Relaxed structures from a DFT study of gaseous GaCl(NMe3); name: chloro(trimethylamine)gallium

They can include metastable forms and fragments. An ion may have rearranged or come apart. Learned potentials proposed many of the starting structures.

The neutral form of GaCl(NMe3) (3 C, 1 Cl, 1 Ga, 9 H and 1 N atoms, singlet), relaxed in ωB97X-D3(BJ):
15
pbc="F F F"
Ga 0.474 -2.187 -1.269
Cl 1.834 -0.93 -2.578
C -0.993 -0.574 1.078
N -0.065 -0.146 0.033
C -0.686 0.829 -0.863
C 1.177 0.373 0.604
H -1.892 -1.01 0.619
H -1.298 0.269 1.727
H -0.518 -1.346 1.702
H -1.58 0.385 -1.327
H 0.024 1.093 -1.659
H -0.989 1.746 -0.321
H 0.993 1.26 1.242
H 1.653 -0.406 1.22
H 1.865 0.644 -0.208

The cation of GaCl(NMe3) (3 C, 1 Cl, 1 Ga, 9 H and 1 N atoms, charge +1, doublet), relaxed in ωB97X-D3(BJ):
15
pbc="F F F"
Ga 0.493 -1.795 -1.154
Cl 1.846 -1.15 -2.646
C -0.999 -0.616 1.076
N -0.054 -0.19 0.009
C -0.695 0.814 -0.886
C 1.191 0.371 0.608
H -1.903 -1.044 0.621
H -1.279 0.256 1.688
H -0.521 -1.369 1.717
H -1.597 0.381 -1.342
H 0.013 1.11 -1.672
H -0.98 1.698 -0.296
H 0.936 1.249 1.221
H 1.668 -0.386 1.248
H 1.882 0.67 -0.192

The anion of GaCl(NMe3) (3 C, 1 Cl, 1 Ga, 9 H and 1 N atoms, charge -1, doublet), relaxed in ωB97X-D3(BJ):
15
pbc="F F F"
Ga 0.475 -2.295 -1.25
Cl 1.885 -0.818 -2.619
C -0.999 -0.561 1.088
N -0.076 -0.129 0.056
C -0.686 0.818 -0.864
C 1.168 0.381 0.611
H -1.887 -1.011 0.617
H -1.323 0.279 1.743
H -0.517 -1.332 1.709
H -1.581 0.362 -1.314
H 0.024 1.036 -1.674
H -0.975 1.764 -0.352
H 1.003 1.299 1.22
H 1.629 -0.394 1.242
H 1.862 0.602 -0.212
